Relaxed surfaces of Si2ON2 (Cmc21)

Miller indices refer to the conventional cell with roughly a = 8.9 Å, b = 5.5 Å, c = 4.9 Å. A slab's termination, or an adsorbate's site, needn't be the most stable one. Unless it was free, the lattice is the bulk crystal's, which may come from another functional.

A (110) slab (12 N, 6 O and 12 Si atoms), relaxed in PBEsol:
30
Lattice="4.8654 0 0 0 5.244 0 0 0 26.3165" pbc="T T F"
N 0.736 3.481 6.903
Si 2.24 3.848 7.338
O 2.837 0.091 7.443
N 3.202 2.672 8.057
Si 0.038 2.907 8.311
Si 2.44 1.219 8.599
N 0.754 1.404 8.885
O 0.22 3.996 9.555
Si 0.003 0.304 10.009
N 3.184 0.711 10.072
N 0.753 0.495 11.559
Si 2.433 0.879 11.626
O 2.698 2.4 12.152
N 3.188 5.012 12.721
Si 0.003 0.003 13.042
Si 2.435 3.555 13.275
N 0.755 3.79 13.595
O 0.266 1.158 14.165
Si 0 2.679 14.691
N 3.186 3.063 14.758
N 0.751 2.847 16.245
Si 2.436 3.253 16.307
O 2.653 4.806 16.762
N 3.187 2.154 17.431
Si 0.008 2.339 17.718
Si 2.471 0.651 18.006
N 0.769 0.886 18.259
O 0.404 3.467 18.874
Si 4.673 4.954 18.978
N 3.168 0.077 19.413

A (010) slab (16 N, 8 O and 16 Si atoms), relaxed in PBEsol:
40
Lattice="4.8654 0 0 0 8.9192 0 0 0 23.3871" pbc="T T F"
N 3.177 1.913 6.838
N 3.177 7.007 6.838
O 0.411 0 6.867
Si 4.67 1.469 7.236
Si 4.67 7.45 7.236
O 2.536 4.46 7.763
Si 2.468 2.849 8.038
Si 2.468 6.07 8.038
N 0.793 2.386 8.265
N 0.793 6.534 8.265
N 3.201 2.539 9.623
N 3.201 6.38 9.623
Si 0.017 2.881 9.763
Si 0.017 6.038 9.763
O 0.325 4.46 10.012
O 2.707 0 10.515
Si 2.455 1.585 10.853
Si 2.455 7.335 10.853
N 0.772 1.951 11.01
N 0.772 6.968 11.01
N 3.204 1.951 12.377
N 3.204 6.968 12.377
Si 0.022 1.585 12.534
Si 0.022 7.335 12.534
O 0.275 0 12.873
O 2.758 4.46 13.375
Si 2.45 2.881 13.624
Si 2.45 6.038 13.624
N 0.768 2.539 13.764
N 0.768 6.38 13.764
N 3.226 2.386 15.122
N 3.226 6.534 15.122
Si 0.035 2.849 15.349
Si 0.035 6.07 15.349
O 0.103 4.46 15.624
Si 2.238 1.469 16.151
Si 2.238 7.45 16.151
O 2.843 0 16.52
N 0.744 1.913 16.549
N 0.744 7.007 16.549

A (100) slab (12 N, 6 O and 12 Si atoms), relaxed in PBEsol:
30
Lattice="4.8654 0 0 0 5.5179 0 0 0 27.0988" pbc="T T F"
O 2.741 1.122 6.762
Si 2.476 0.844 8.237
N 0.788 0.652 8.84
Si 4.823 4.742 8.791
N 3.176 4.785 8.84
N 0.772 3.379 9.306
N 3.171 1.993 9.434
Si 4.842 1.883 9.735
Si 2.449 3.506 9.74
O 0.284 1.623 11.321
O 2.627 3.92 11.311
Si 4.857 1.93 12.898
Si 2.413 3.587 12.891
N 3.175 2.074 13.262
N 0.74 3.443 13.285
N 0.743 0.685 13.837
N 3.173 4.833 13.814
Si 2.425 0.829 14.2
Si 4.846 4.69 14.207
O 2.717 1.136 15.778
O 0.195 4.357 15.788
Si 2.409 0.876 17.364
Si 0.016 4.771 17.359
N 0.738 0.765 17.664
N 3.205 4.898 17.793
N 3.221 2.107 18.259
N 0.743 3.492 18.259
Si 2.391 3.535 18.308
Si 0.044 1.915 18.862
O 0.308 1.637 20.337

A (221) slab (20 N, 10 O and 20 Si atoms), relaxed in PBEsol with the first 20 atoms held:
50
Lattice="5.244 0 0 2.341 10.8032 0 0 0 24.6766" pbc="T T F"
O 5.19 3.161 10.365
N 3.791 0.792 10.818
N 6.852 8.898 10.809
O 1.178 0.105 11.101
N 2.577 3.367 11.078
N 1.857 6.064 11.087
Si 4.029 2.444 11.258
Si 7.245 10.441 11.477
Si 6.708 7.546 11.878
Si 2.34 4.74 12.097
O 5.19 7.544 12.478
N 4.511 2.477 12.923
N 3.791 5.174 12.931
O 1.178 4.488 13.215
N 2.577 7.749 13.192
N 7.101 10.446 13.2
Si 4.029 6.826 13.371
Si 4.904 4.02 13.59
Si 4.367 1.125 13.992
Si 2.34 9.122 14.21
N 4.224 7.237 7.517
Si 3.933 8.727 8.082
O 2.492 9.476 8.207
Si 5.178 6.127 8.468
N 1.212 4.722 8.727
N 6.528 7.177 8.787
N 5.03 9.718 8.935
N 1.855 1.73 8.952
Si 6.513 8.833 9.12
O 3.899 5.6 9.405
Si 2.278 5.898 9.397
Si 1.409 3.189 9.642
Si 2.315 0.433 9.892
O 2.85 1.108 14.607
N 4.458 6.863 15.063
N 3.785 9.551 15.094
N 5.496 1.334 15.335
N 4.811 4.051 15.35
O 6.457 8.886 15.402
Si 1.711 0.399 15.57
Si 4.938 8.41 15.58
Si 4.702 5.579 16.186
Si 5.384 2.74 16.301
N 1.677 3.257 17.062
Si 1.936 4.954 17.132
N 6.004 6.036 17.126
N 2.26 0.483 17.168
Si 2.807 1.989 17.294
O 3.451 5.393 17.266
O 4.303 2.521 17.564
